Relaxed structures: P63/mmc Er(0001) on R-3m PtCoO2(0001)

4 cells of Er(0001) on 7 of PtCoO2(0001), with [2-1-10] along [41-50]; the film is strained by +4.4% and +4.4% in the plane and −2.8% along its normal. The learned potential PET-MAD placed the film on the substrate, for up to three pairs of terminations. DFT then relaxed up to 6 Å on each side of the interface, with the rest of the substrate held and the rest of the film rigid, and the same atoms of each slab alone.

The interface (Co14Er20O28Pt14), relaxed in r2SCAN+rVV10:
76
Lattice="-1.4077 7.3145 0 -5.6307 -4.8763 0 0 0 38.4" pbc="T T F"
O -5.628 -1.626 7.429
O -2.813 -1.626 7.429
O -4.221 0.813 7.429
O -1.405 0.813 7.429
O -5.628 3.251 7.429
O -2.813 3.251 7.429
O -1.405 5.689 7.429
Co -5.629 -3.252 8.299
Co -4.221 -0.813 8.299
Co -1.406 -0.813 8.299
Co -5.629 1.625 8.299
Co -2.814 1.625 8.299
Co -4.221 4.063 8.299
Co -1.406 4.063 8.299
O -4.221 -2.44 9.296
O -5.629 -0.002 9.296
O -2.814 -0.002 9.296
O -7.037 2.436 9.296
O -4.221 2.436 9.296
O -1.406 2.436 9.296
O -2.814 4.874 9.296
Pt -4.223 -2.439 11.266
Pt -5.631 -0.001 11.266
Pt -2.816 -0.001 11.266
Pt -4.223 2.437 11.266
Pt -1.408 2.437 11.266
Pt -2.816 4.875 11.266
Pt -1.408 7.313 11.266
O -5.623 -4.867 13.258
O -4.234 -2.448 13.269
O -5.621 -0.004 13.269
O -2.833 0 13.259
O -4.226 2.437 13.278
O -1.415 2.45 13.268
O -2.813 4.861 13.259
Co -2.828 -1.64 14.221
Co -1.415 0.827 14.219
Co -1.394 5.684 14.221
Co -5.634 -1.627 14.251
Co -4.228 0.81 14.26
Co -2.817 3.249 14.261
Co -5.635 3.251 14.261
O -1.406 -0.817 15.081
O -5.658 -3.249 15.2
O -4.219 -0.835 15.202
O -5.642 1.639 15.211
O -2.828 1.613 15.206
O -4.212 4.06 15.211
O -1.397 4.081 15.205
Pt -1.463 -0.784 17.169
Pt -4.14 -1.245 17.527
Pt -3.167 1.313 17.538
Pt -0.454 1.751 17.53
Pt -5.798 2.043 17.547
Pt -3.823 3.959 17.546
Pt -1.141 4.386 17.533
Er -4.255 -3.266 19.51
Er -4.935 0.372 19.507
Er -2.118 2.797 19.505
Er -1.371 -0.926 19.614
Er -5.615 -1.683 22.599
Er -2.794 0.744 22.567
Er -6.324 1.974 22.577
Er -3.501 4.413 22.578
Er -4.211 -3.315 25.286
Er -1.395 -0.877 25.286
Er -4.914 0.342 25.286
Er -2.099 2.78 25.286
Er -5.616 -1.693 28.085
Er -2.801 0.746 28.085
Er -6.32 1.965 28.085
Er -3.505 4.403 28.085
Er -4.209 -3.327 30.773
Er -1.394 -0.889 30.773
Er -4.913 0.331 30.773
Er -2.098 2.769 30.773

The strained slab of P63/mmc Er(0001) alone (Er20), relaxed in r2SCAN+rVV10:
20
Lattice="-1.4077 7.3145 0 -5.6307 -4.8763 0 0 0 24" pbc="T T F"
Er -4.238 -3.395 6.684
Er -1.421 -0.959 6.682
Er -4.945 0.262 6.68
Er -2.126 2.704 6.68
Er -5.65 -1.778 9.301
Er -2.834 0.66 9.299
Er -6.353 1.878 9.302
Er -3.537 4.317 9.302
Er -4.239 -3.395 12.013
Er -1.423 -0.957 12.013
Er -4.942 0.262 12.013
Er -2.127 2.701 12.013
Er -5.644 -1.772 14.812
Er -2.829 0.666 14.812
Er -6.348 1.885 14.812
Er -3.533 4.323 14.812
Er -4.237 -3.406 17.5
Er -1.422 -0.968 17.5
Er -4.941 0.251 17.5
Er -2.126 2.689 17.5
